Relaxed surfaces of Ta2FN3 (P21)

Miller indices refer to the conventional cell with roughly a = 5.0 Å, b = 5.0 Å, c = 5.2 Å, beta = 99.5°. A slab's termination, or an adsorbate's site, needn't be the most stable one. Unless it was free, the lattice is the bulk crystal's, which may come from another functional.

A (10-1) slab (6 F, 18 N and 12 Ta atoms), relaxed in r2SCAN:
36
Lattice="5.0611 0 0 0 6.5816 0 0 0 26.3418" pbc="T T F"
F 4.513 4.523 6.334
N 3.885 2.057 8.019
Ta 4.881 3.913 8.059
N 1.238 2.567 8.303
N 0.943 5.543 8.72
Ta 0.24 0.804 8.832
N 3.451 4.29 9.364
Ta 2.748 2.407 9.508
N 3.783 0.506 10.127
N 1.34 1.004 10.419
Ta 2.315 5.706 10.406
F 1.356 3.727 10.845
F 3.987 2.615 11.445
Ta 4.798 0.578 11.964
N 3.775 5.237 11.975
N 1.21 5.73 12.25
Ta 0.178 3.898 12.714
N 0.906 2.034 12.962
N 3.437 0.833 13.38
Ta 2.708 5.551 13.628
N 3.741 3.719 14.092
Ta 2.268 2.289 14.377
N 1.245 4.211 14.367
F 1.457 0.252 14.897
F 3.887 5.721 15.497
N 3.871 1.863 15.923
Ta 4.845 3.742 15.936
N 1.252 2.361 16.215
Ta 0.217 0.46 16.833
N 0.92 5.158 16.978
Ta 2.771 2.063 17.509
N 3.473 3.906 17.622
N 3.769 0.3 18.039
N 1.354 0.81 18.323
Ta 2.351 5.535 18.283
F 1.982 4.925 20.008

A (30-2) slab (14 F, 42 N and 28 Ta atoms), relaxed in r2SCAN:
84
Lattice="5.0611 0 0 0 17.068 0 0 0 26.2041" pbc="T T F"
F 4.531 4.637 6.415
N 3.892 1.839 7.458
N 1.383 15.988 7.496
N 1.249 2.253 7.91
Ta 4.873 3.609 7.938
Ta 0.308 0.438 7.96
F 4.516 11.058 8.009
Ta 2.787 1.808 9.008
N 0.95 5.04 8.975
N 3.876 8.208 9.019
F 1.262 13.648 9.082
N 3.817 16.849 9.125
Ta 2.206 15.636 9.183
N 3.46 3.669 9.303
N 1.232 8.634 9.429
Ta 0.237 6.798 9.515
Ta 4.862 9.988 9.499
N 1.291 0.288 9.683
N 3.751 14.558 10.468
F 1.368 2.783 10.627
Ta 2.298 4.799 10.65
Ta 2.742 8.19 10.558
N 0.907 11.35 10.612
N 3.773 6.201 10.69
F 3.971 1.551 10.919
N 3.435 10.06 10.855
Ta 0.249 13.206 10.913
N 1.184 15.115 11.024
Ta 4.803 16.525 10.979
N 1.332 6.619 11.11
N 3.762 3.968 12.053
F 1.41 9.148 12.216
Ta 2.294 11.214 12.166
N 3.787 12.611 12.199
Ta 2.753 14.545 12.183
N 0.871 0.632 12.305
F 4.02 7.957 12.439
N 3.415 16.43 12.375
Ta 0.164 2.507 12.47
N 1.193 4.394 12.451
Ta 4.781 5.848 12.498
N 1.296 13.056 12.577
N 3.826 10.401 13.627
Ta 2.251 0.541 13.706
Ta 2.694 3.883 13.734
N 3.724 1.996 13.754
N 0.884 7.028 13.83
F 1.489 15.501 13.765
N 3.402 5.757 13.899
Ta 0.223 8.912 14.021
N 1.257 10.847 14.005
Ta 4.825 12.244 14.038
F 3.941 14.309 13.988
N 1.232 2.422 14.151
N 3.862 16.839 15.094
Ta 2.273 6.933 15.225
N 3.714 8.343 15.18
F 1.44 4.839 15.285
Ta 2.779 10.251 15.291
N 0.904 13.397 15.349
N 1.243 0.188 15.514
Ta 4.829 1.591 15.554
F 3.898 3.607 15.577
N 3.437 12.108 15.592
Ta 0.212 15.268 15.646
N 1.221 8.9 15.736
N 3.822 6.101 16.521
Ta 2.331 13.47 16.705
Ta 2.767 16.66 16.689
N 3.762 14.824 16.775
N 0.93 2.721 16.901
Ta 4.736 7.822 17.021
N 1.287 6.608 17.079
F 3.793 9.809 17.122
N 3.48 1.35 17.229
Ta 0.257 4.582 17.196
N 1.345 15.249 17.185
Ta 2.838 5.952 18.244
F 1.985 12.399 18.195
Ta 2.343 2.781 18.266
N 3.779 4.137 18.294
N 1.362 4.55 18.746
N 3.913 7.47 18.708
F 2 1.753 19.789

A (20-1) slab (10 F, 30 N and 20 Ta atoms), relaxed in r2SCAN:
60
Lattice="5.0611 0 0 0 10.779 0 0 0 27" pbc="T T F"
F 4.532 9.244 7.142
N 1.385 3.397 7.347
N 3.888 6.284 7.723
Ta 0.304 4.827 8.022
N 1.249 6.623 8.231
Ta 4.862 7.952 8.452
F 1.285 0.862 8.58
Ta 2.209 2.811 8.968
N 3.816 4.024 9.091
Ta 2.781 6.026 9.261
N 1.289 4.436 9.709
N 3.454 7.825 9.811
N 0.922 9.144 9.755
N 3.769 1.581 10.087
Ta 0.268 0.151 10.328
N 1.192 2.039 10.719
Ta 4.808 3.441 10.886
F 1.417 6.733 11.026
F 4.003 5.514 11.116
Ta 2.297 8.775 11.278
N 3.792 10.172 11.479
Ta 2.768 1.316 11.76
N 1.32 10.551 11.945
N 3.419 3.148 12.258
N 0.887 4.394 12.378
N 3.799 7.752 12.568
Ta 0.195 6.238 12.788
N 1.221 8.133 13.018
Ta 4.798 9.55 13.239
F 4.004 0.866 13.489
F 1.474 2.033 13.511
Ta 2.268 4.128 13.761
N 3.752 5.545 13.982
Ta 2.726 7.44 14.212
N 1.269 5.926 14.432
N 3.417 9.284 14.622
N 0.889 10.53 14.742
N 3.851 3.127 15.055
Ta 0.237 1.583 15.24
N 1.261 3.506 15.521
Ta 4.827 4.903 15.723
F 1.472 8.164 15.884
F 3.947 6.945 15.974
Ta 2.278 10.237 16.114
N 3.723 0.86 16.281
Ta 2.799 2.748 16.672
N 1.239 1.318 16.913
N 3.452 4.534 17.245
N 0.923 5.853 17.189
N 3.82 9.242 17.291
Ta 0.251 7.652 17.739
N 1.286 9.654 17.909
Ta 4.739 0.088 18.032
F 3.816 2.037 18.42
Ta 2.332 5.726 18.548
N 3.779 7.055 18.769
Ta 2.835 8.851 18.978
N 1.357 7.394 19.277
N 3.916 10.281 19.653
F 2.001 4.434 19.859

A (100) slab (6 F, 18 N and 12 Ta atoms), relaxed in r2SCAN:
36
Lattice="5.0611 0 0 0 5.2625 0 0 0 29.4228" pbc="T T F"
F 1.29 0.823 7.584
N 1.301 3.451 7.609
Ta 2.225 2.328 8.813
Ta 0.349 4.602 8.783
N 3.798 0.769 9.242
N 3.844 3.418 9.444
N 1.226 0.844 10.021
N 1.316 3.502 10.186
Ta 2.815 5.004 10.602
Ta 4.831 2.035 10.771
N 3.459 1.133 11.873
F 4.018 3.761 11.944
F 1.511 4.81 12.481
N 0.915 2.173 12.552
Ta 2.285 1.278 13.662
Ta 0.235 3.586 13.805
N 3.845 5.055 14.325
N 3.775 2.448 14.512
N 1.244 5.167 14.911
N 1.314 2.56 15.098
Ta 2.766 4.029 15.618
Ta 4.816 1.075 15.76
N 3.446 0.18 16.871
F 4.042 2.805 16.942
N 0.928 1.219 17.55
F 1.488 3.854 17.479
Ta 2.3 0.317 18.652
Ta 0.284 2.611 18.821
N 3.846 4.113 19.237
N 3.757 1.509 19.402
N 1.313 4.196 19.979
N 1.267 1.583 20.181
Ta 4.755 0.025 20.609
Ta 2.879 3.012 20.64
F 3.82 1.529 21.839
N 3.831 4.164 21.814
